Relaxed structures from a DFT study of an adlayer of atomic I on Si/Ti-terminated Ti5Si3(0001)

They can include metastable forms and reference structures, such as a clean host or a free molecule. Learned potentials proposed many of the starting structures, and made any amorphous part.

A slab (I13Si36Ti54, net moment 1.2 μB), relaxed in rev-vdW-DF2 with the first 48 atoms held:
103
Lattice="12.894 0 0 -6.447 11.1665 0 0 0 25" pbc="T T F"
Si 6.447 0.807 6
Si 2.525 1.458 6
Si 10.369 1.458 6
Ti 0 1.858 6
Ti 4.838 2.793 6
Ti 8.056 2.793 6
Si 0 4.529 6
Si 3.922 5.18 6
Si 8.972 5.18 6
Ti 6.447 5.58 6
Ti -1.609 6.515 6
Ti 1.609 6.515 6
Si 6.447 8.251 6
Si -2.525 8.902 6
Si 2.525 8.902 6
Ti 0 9.303 6
Ti -4.838 10.237 6
Ti 4.838 10.237 6
Ti 4.298 0 7.276
Ti 8.596 0 7.276
Ti -2.149 3.722 7.276
Ti 2.149 3.722 7.276
Ti -4.298 7.444 7.276
Ti 4.298 7.444 7.276
Ti 1.609 0.929 8.552
Ti 11.285 0.929 8.552
Ti 6.447 1.864 8.552
Si 3.922 2.264 8.552
Si 8.972 2.264 8.552
Si 0 2.915 8.552
Ti 4.838 4.651 8.552
Ti 8.056 4.651 8.552
Ti 0 5.586 8.552
Si -2.525 5.987 8.552
Si 2.525 5.987 8.552
Si 6.447 6.637 8.552
Ti -1.609 8.373 8.552
Ti 1.609 8.373 8.552
Ti 6.447 9.308 8.552
Si -3.922 9.709 8.552
Si 3.922 9.709 8.552
Si 0 10.36 8.552
Ti 4.298 0 9.829
Ti 8.596 0 9.829
Ti -2.149 3.722 9.829
Ti 2.149 3.722 9.829
Ti -4.298 7.444 9.829
Ti 4.298 7.444 9.829
Si 2.552 1.509 11.048
Ti -0.02 1.821 10.969
Ti 6.431 5.541 11.028
Ti -1.581 6.544 10.994
Ti 1.579 6.507 11.031
Ti 0.001 9.234 11.005
Ti -4.864 10.257 10.995
Ti 4.903 2.81 11.118
Ti 8.034 2.814 11.075
Si 8.983 5.217 11.088
Si 6.459 8.213 11.123
Ti 4.873 10.243 11.063
Si 6.458 0.751 11.195
Si 10.312 1.433 11.208
Si 0.002 4.484 11.204
Si 3.89 5.194 11.22
Si -2.583 8.894 11.187
Si 2.542 8.919 11.165
Ti 10.679 3.705 12.403
Ti -2.27 11.162 12.405
Ti 4.323 7.535 12.464
Ti 2.156 3.732 12.602
Ti 8.53 7.418 12.579
Ti 2.127 11.094 12.612
Ti 1.481 0.892 13.332
Si -0.076 2.927 13.325
Si -2.393 5.901 13.372
Si 2.543 6.168 13.414
Si -0.242 10.238 13.361
Si 3.812 2.139 13.528
Si 9.078 2.201 13.467
Ti 8.092 4.674 13.508
Si 6.332 6.564 13.517
Si -4.013 9.757 13.507
Ti 6.435 9.261 13.648
Si 4.006 9.758 13.614
Ti 6.46 1.748 13.752
Ti 0.045 5.438 13.838
Ti 11.315 0.939 13.89
Ti -1.89 8.374 13.896
Ti 1.687 8.498 13.913
Ti 4.715 4.66 14.025
I -3.822 6.658 15.415
I 2.192 4.516 15.494
I 1.085 10.904 15.468
I -0.115 7.408 15.706
I 7.95 3.252 15.799
I 0.983 1.101 15.861
I 4.695 2.07 16.009
I 6.581 8.891 16.241
I -1.168 4.204 16.267
I 3.053 8.219 16.43
I -2.527 9.777 16.404
I 10.513 0.738 16.489
I 5.426 5.568 16.595

A slab (I13Si36Ti54, net moment 1.2 μB), relaxed in rev-vdW-DF2 with the first 48 atoms held:
103
Lattice="12.894 0 0 -6.447 11.1665 0 0 0 25" pbc="T T F"
Si 6.447 0.807 6
Si 2.525 1.458 6
Si 10.369 1.458 6
Ti 0 1.858 6
Ti 4.838 2.793 6
Ti 8.056 2.793 6
Si 0 4.529 6
Si 3.922 5.18 6
Si 8.972 5.18 6
Ti 6.447 5.58 6
Ti -1.609 6.515 6
Ti 1.609 6.515 6
Si 6.447 8.251 6
Si -2.525 8.902 6
Si 2.525 8.902 6
Ti 0 9.303 6
Ti -4.838 10.237 6
Ti 4.838 10.237 6
Ti 4.298 0 7.276
Ti 8.596 0 7.276
Ti -2.149 3.722 7.276
Ti 2.149 3.722 7.276
Ti -4.298 7.444 7.276
Ti 4.298 7.444 7.276
Ti 1.609 0.929 8.552
Ti 11.285 0.929 8.552
Ti 6.447 1.864 8.552
Si 3.922 2.264 8.552
Si 8.972 2.264 8.552
Si 0 2.915 8.552
Ti 4.838 4.651 8.552
Ti 8.056 4.651 8.552
Ti 0 5.586 8.552
Si -2.525 5.987 8.552
Si 2.525 5.987 8.552
Si 6.447 6.637 8.552
Ti -1.609 8.373 8.552
Ti 1.609 8.373 8.552
Ti 6.447 9.308 8.552
Si -3.922 9.709 8.552
Si 3.922 9.709 8.552
Si 0 10.36 8.552
Ti 4.298 0 9.829
Ti 8.596 0 9.829
Ti -2.149 3.722 9.829
Ti 2.149 3.722 9.829
Ti -4.298 7.444 9.829
Ti 4.298 7.444 9.829
Ti -4.894 10.309 10.923
Ti 8.038 2.813 11.025
Ti -1.607 6.566 11.026
Ti 1.549 6.564 11.007
Si 6.469 8.196 11.036
Ti -0.003 9.246 10.954
Ti 4.864 10.248 10.99
Si 6.466 0.767 11.114
Si 10.351 1.471 11.135
Ti 0.005 1.834 11.093
Ti 4.871 2.803 11.056
Si 0.012 4.532 11.12
Ti 6.436 5.506 11.133
Si 2.551 1.527 11.231
Si 3.866 5.199 11.201
Si 9.017 5.181 11.238
Si -2.578 8.941 11.17
Si 2.545 8.962 11.19
Ti 4.346 7.542 12.408
Ti 4.298 0.068 12.519
Ti -1.974 3.635 12.484
Ti 8.64 0.097 12.572
Ti 2.048 3.792 12.621
Ti 8.596 7.398 12.594
Si -3.957 9.716 13.211
Ti 6.452 9.44 13.309
Si -0.06 10.328 13.262
Si 3.84 2.298 13.426
Si -2.377 5.86 13.398
Si 2.506 6.283 13.382
Ti 6.488 1.883 13.509
Si 9.011 2.427 13.507
Si 6.387 6.81 13.542
Si 3.989 9.753 13.492
Ti 11.281 0.937 13.707
Si 0.058 2.755 13.723
Ti -1.733 8.389 13.674
Ti 4.714 4.759 13.773
Ti 1.74 8.641 13.916
Ti 8.137 4.768 14.034
Ti 0.052 5.495 13.983
Ti 1.741 0.853 14.076
I 7.63 0.035 15.43
I 2.45 4.846 15.508
I -3.645 7.095 15.46
I -2.476 10.468 15.559
I -0.076 7.704 15.725
I 5.335 2.773 15.791
I 6.796 9.922 15.834
I 5.871 6.167 16.042
I 10.786 1.098 16.293
I 3.223 8.51 16.437
I -0.859 4.479 16.457
I 8.567 3.784 16.636
I 1.821 1.824 16.722
